Relaxed structures: In0.1875Al0.125Ga0.6875As/Al0.5Ga0.5As0.8125P0.1875 on GaAs(001)

Each layer is strained to the substrate's lattice, and an alloy is one quasirandom cell.

A superlattice of the two layers (Al14As43Ga29In5P5), relaxed in r2SCAN:
96
Lattice="7.9917 0 0 0 7.9917 0 0 0 34.2057" pbc="T T T"
Ga 7.978 4.04 0.685
In 7.991 7.949 0.743
In 3.997 0.007 0.783
Ga 4.008 3.997 0.757
As 1.967 4.008 2.149
As 6.024 4.005 2.171
As 1.985 7.989 2.384
As 6.007 7.99 2.386
Ga 1.962 2.062 3.665
Ga 6.027 2.057 3.675
Ga 1.976 5.937 3.68
Ga 6.012 5.94 3.686
As 3.992 2.108 5.026
As 3.993 5.89 5.048
As 0.001 2.012 5.142
As 7.99 5.982 5.138
Ga 3.995 3.994 6.545
In 3.992 0.008 6.553
Ga 0 3.999 6.555
Al 0 7.99 6.572
As 2 3.987 7.957
As 5.992 3.995 7.957
As 6.083 0.002 8.094
As 1.902 7.991 8.096
Al 1.983 2.043 9.436
Ga 6.008 2.052 9.44
Ga 1.985 5.936 9.431
Ga 6.006 5.941 9.436
As 3.992 2.094 10.823
As 3.994 5.903 10.826
As 0.004 2.114 10.858
As 0.001 5.884 10.858
In 3.997 0.004 12.351
In 7.99 0.003 12.357
Ga 0.003 3.997 12.392
Ga 3.993 3.997 12.351
As 2.009 3.996 13.82
As 5.982 3.997 13.799
As 2.001 0.006 13.976
As 5.99 0.003 13.976
Ga 2.005 2.032 15.312
Ga 5.987 2.043 15.292
Ga 2.001 5.966 15.301
Ga 5.991 5.952 15.285
As 4.007 2.018 16.73
As 7.981 2.015 16.707
As 4.005 5.978 16.709
As 7.983 5.98 16.704
Al 7.947 0 18.113
Ga 3.999 4.01 18.14
Ga 7.989 3.998 18.118
Ga 4.044 7.982 18.129
As 1.989 4.004 19.534
As 6.002 4.001 19.535
As 1.991 7.986 19.496
P 6.003 7.987 19.503
Al 5.992 1.948 20.876
Al 2.001 1.99 20.907
Al 1.954 6.004 20.933
Ga 6.034 6.041 20.9
As 4.004 1.987 22.311
As 7.984 1.989 22.294
As 4.001 6.006 22.288
P 7.984 6.006 22.287
Al 7.986 4.043 23.649
Ga 4.005 4.012 23.71
Al -0.001 7.947 23.663
Al 3.997 7.978 23.722
As 1.979 4.009 25.102
As 6.015 4.01 25.101
As 1.98 7.976 25.094
As 6.012 7.974 25.094
Al 1.988 1.985 26.495
Ga 6.004 1.992 26.489
Ga 1.953 6.003 26.541
Ga 6.041 5.997 26.533
As 4.002 1.975 27.901
As 7.988 1.976 27.908
As 4.004 6.01 27.899
P 7.985 6.011 27.904
Ga 7.989 4.042 29.226
Ga 4 4.003 29.272
Al 7.95 7.943 29.311
Ga 4.043 7.978 29.355
As 1.984 4.01 30.648
As 6.01 4.001 30.649
As 1.984 7.973 30.718
P 6.012 7.967 30.715
Al 6.003 1.975 32.029
Al 1.991 2.025 32.064
Al 1.958 5.96 32.113
Ga 6.034 5.993 32.076
As 4.007 2.085 33.439
As 7.983 2.074 33.445
P 7.983 5.914 33.444
As 4.004 5.913 33.46
